Relaxed point defects in SbAsO3 (P21/c)

Each is one defect in a periodic cell, named by the atoms that it adds and removes. Nearby atoms may have rearranged, and its site needn't be the most stable one. Unless it was free, the lattice is the bulk crystal's, which may come from another functional.

Ge in place of one Sb atom (As16GeO48Sb15, charge +1), loosely relaxed in r2SCAN+rVV10:
80
Lattice="8.6315 0 -5.3596 -0.9503 0 -10.7213 0 13 0" pbc="T T T"
Ge 7.533 2.185 -15.713
O 7.09 11.763 -15.155
O 6.275 5.225 -14.312
Sb 5.527 8.345 -14.329
O 5.318 10.235 -13.739
O 7.42 8.207 -13.634
O 6.14 2.667 -13.164
O 3.899 4.568 -13.187
Sb 5.783 4.524 -12.47
O 5.049 7.663 -12.491
As 5.969 1.191 -12.158
As 1.476 1.223 -12.012
As 3.328 7.683 -12.01
As 7.903 7.704 -11.967
O 4.23 1.307 -11.695
Sb 3.48 11.084 -11.657
Sb 8.052 11.119 -11.668
O 3.272 9.194 -11.056
O 7.799 9.239 -11.068
O 0.828 11.196 -10.956
O 5.37 11.178 -10.968
O 6.381 1.87 -10.534
O 1.922 1.808 -10.418
O 3.952 3.816 -10.379
O -0.385 3.74 -10.199
Sb 3.838 1.91 -9.805
O 3.012 11.783 -9.821
O 7.556 11.805 -9.832
As 3.852 5.327 -9.435
As -0.634 5.355 -9.301
As 1.292 11.806 -9.328
As 5.839 11.765 -9.34
Sb 1.46 8.404 -8.956
Sb 6.013 8.366 -8.976
O 2.139 5.298 -8.927
O 6.729 5.256 -8.906
O 1.222 10.293 -8.373
O 5.798 10.257 -8.387
O 3.349 8.332 -8.262
O 7.899 8.297 -8.271
O 4.306 4.708 -7.797
O 6.381 2.727 -7.661
O -0.184 4.801 -7.689
O 1.918 2.766 -7.65
Sb 1.744 4.654 -7.051
Sb 6.166 4.656 -7.091
O 0.989 7.741 -7.107
O 5.527 7.667 -7.138
As 1.81 1.23 -6.769
As 6.218 1.185 -6.821
As 3.807 7.714 -6.64
As 8.364 7.698 -6.644
O 0.08 1.235 -6.308
Sb 3.951 11.112 -6.274
Sb 8.519 11.105 -6.278
O 4.574 1.212 -6.218
O 3.771 9.22 -5.679
O 8.32 9.21 -5.696
O 1.302 11.182 -5.586
O 5.847 11.213 -5.592
O 2.205 1.794 -5.085
O 6.787 1.83 -5.128
O 4.341 3.737 -5.021
O -0.098 3.773 -4.974
Sb -0.356 1.868 -4.449
Sb 4.063 1.873 -4.362
O 3.476 11.793 -4.435
As 4.369 5.247 -4.061
As -0.166 5.262 -3.993
As 1.754 11.764 -3.945
As 6.326 11.763 -3.947
Sb 1.935 8.36 -3.617
O 2.656 5.278 -3.549
O 1.709 10.243 -3.011
O 3.823 8.288 -2.918
O 0.3 4.626 -2.365
O 2.382 2.716 -2.257
O 1.452 7.663 -1.78
Sb 2.204 4.647 -1.704
O 0.636 1.13 -0.779
